Relaxed surfaces of Co2Al (P4/mmm)

Miller indices refer to the conventional cell with roughly a = 2.8 Å, c = 8.5 Å. A slab's termination, or an adsorbate's site, needn't be the most stable one. Unless it was free, the lattice is the bulk crystal's, which may come from another functional.

A (103) slab (12 Al and 24 Co atoms, net moment 29.8 μB), relaxed in r2SCAN:
36
Lattice="2.8167 0 0 0 12.0507 0 0 0 24.1586" pbc="T T F"
Al 0 2.114 7.027
Al 0 6.072 6.954
Co 1.408 12.047 7.029
Co 0 10.139 7.122
Co 1.408 4.095 7.15
Co 1.408 8.194 7.161
Al 0 0.105 9.047
Co 0 8.096 9.048
Co 1.408 10.084 9.031
Co 1.408 2.09 9.099
Al 0 4.089 9.066
Co 1.408 6.158 9.12
Co 1.408 8.098 11.027
Co 1.408 0.095 11.064
Al 0 2.107 11.081
Co 1.408 4.176 11.134
Co 0 6.135 11.064
Al 0 10.149 11.087
Co 1.408 6.1 13.025
Al 0 0.127 13.072
Co 1.408 2.178 13.132
Co 0 4.14 13.095
Al 0 8.169 13.077
Co 1.408 10.18 13.094
Co 1.408 4.118 15.039
Co 1.408 0.191 15.128
Co 0 2.179 15.111
Al 0 6.187 15.092
Co 1.408 8.186 15.06
Al 0 10.171 15.111
Co 0 0.136 17.037
Co 1.408 2.081 16.998
Co 1.408 6.18 17.008
Al 0 8.162 17.131
Co 1.408 10.279 17.13
Al 0 4.204 17.204

A (110) slab (12 Al and 24 Co atoms, net moment 32 μB), relaxed in r2SCAN:
36
Lattice="3.9835 0 0 0 8.5915 0 0 0 23.9787" pbc="T T F"
Al 0 2.855 6.938
Al 0 5.737 6.938
Co 1.992 4.296 7.026
Co 0 0 7.072
Co 1.992 1.356 7.064
Co 1.992 7.235 7.064
Co 1.992 0 8.952
Co 0 1.358 9.028
Al 1.992 2.89 8.982
Co 0 4.296 9.022
Al 1.992 5.702 8.982
Co 0 7.233 9.028
Co 0 0 11
Co 1.992 1.355 10.981
Al 0 2.874 10.993
Co 1.992 4.296 11.001
Al 0 5.717 10.993
Co 1.992 7.236 10.981
Co 1.992 0 12.979
Co 0 1.355 12.998
Al 1.992 2.874 12.986
Co 0 4.296 12.977
Al 1.992 5.717 12.986
Co 0 7.236 12.998
Co 0 0 15.027
Co 1.992 1.358 14.951
Al 0 2.89 14.997
Co 1.992 4.296 14.957
Al 0 5.702 14.997
Co 1.992 7.233 14.951
Co 1.992 0 16.907
Co 0 1.356 16.915
Co 0 7.235 16.915
Al 1.992 2.855 17.04
Co 0 4.296 16.953
Al 1.992 5.737 17.04

A (102) slab (20 Al and 40 Co atoms, net moment 46.4 μB), relaxed in r2SCAN:
60
Lattice="2.8167 0 0 0 20.5475 0 0 0 25.7976" pbc="T T F"
Co 0 0.006 7.121
Co 1.408 18.705 7.542
Co 1.408 8.435 7.556
Al 0 16.604 7.723
Al 0 6.382 7.789
Co 1.408 4.441 8.24
Co 1.408 14.673 8.221
Al 0 2.462 8.442
Al 0 12.715 8.504
Co 1.408 0.443 8.949
Co 1.408 10.658 8.924
Co 0 8.772 9.363
Co 0 19.032 9.402
Co 1.408 17.13 9.817
Co 1.408 6.86 9.875
Al 0 4.801 10.143
Al 0 15.064 10.116
Co 1.408 2.816 10.513
Co 1.408 13.095 10.54
Al 0 0.873 10.936
Al 0 11.136 10.904
Co 1.408 9.111 11.328
Co 1.408 19.392 11.332
Co 0 17.471 11.719
Co 0 7.2 11.757
Co 1.408 15.551 12.12
Co 1.408 5.277 12.155
Al 0 3.235 12.471
Al 0 13.505 12.482
Co 1.408 1.276 12.899
Co 1.408 11.549 12.899
Al 0 9.593 13.315
Al 0 19.864 13.327
Co 1.408 17.821 13.643
Co 1.408 7.548 13.678
Co 0 15.899 14.041
Co 0 5.628 14.078
Co 1.408 3.707 14.465
Co 1.408 13.987 14.47
Al 0 1.678 14.862
Al 0 11.963 14.894
Co 1.408 10.003 15.258
Co 1.408 20.283 15.285
Al 0 8.035 15.681
Al 0 18.297 15.655
Co 1.408 16.239 15.922
Co 1.408 5.968 15.981
Co 0 4.066 16.395
Co 0 14.327 16.435
Co 1.408 2.108 16.849
Co 1.408 12.44 16.874
Al 0 10.384 17.294
Al 0 0.09 17.356
Co 1.408 8.425 17.577
Co 1.408 18.657 17.557
Al 0 16.716 18.008
Al 0 6.495 18.074
Co 1.408 14.664 18.242
Co 1.408 4.394 18.256
Co 0 2.545 18.677

A (001) slab (4 Al and 8 Co atoms, net moment 11 μB), relaxed in r2SCAN with the first 6 atoms held:
12
Lattice="2.8167 0 0 0 2.8167 0 0 0 29.7012" pbc="T T F"
Co 1.408 1.408 11.375
Co 0 0 12.737
Co 1.408 1.408 14.1
Al 0 0 15.601
Co 1.408 1.408 17.033
Al 0 0 18.465
Al 0 0 7.096
Co 1.408 1.408 8.383
Al 0 0 9.861
Co 1.408 1.408 19.938
Co 0 0 21.36
Co 1.408 1.408 22.624
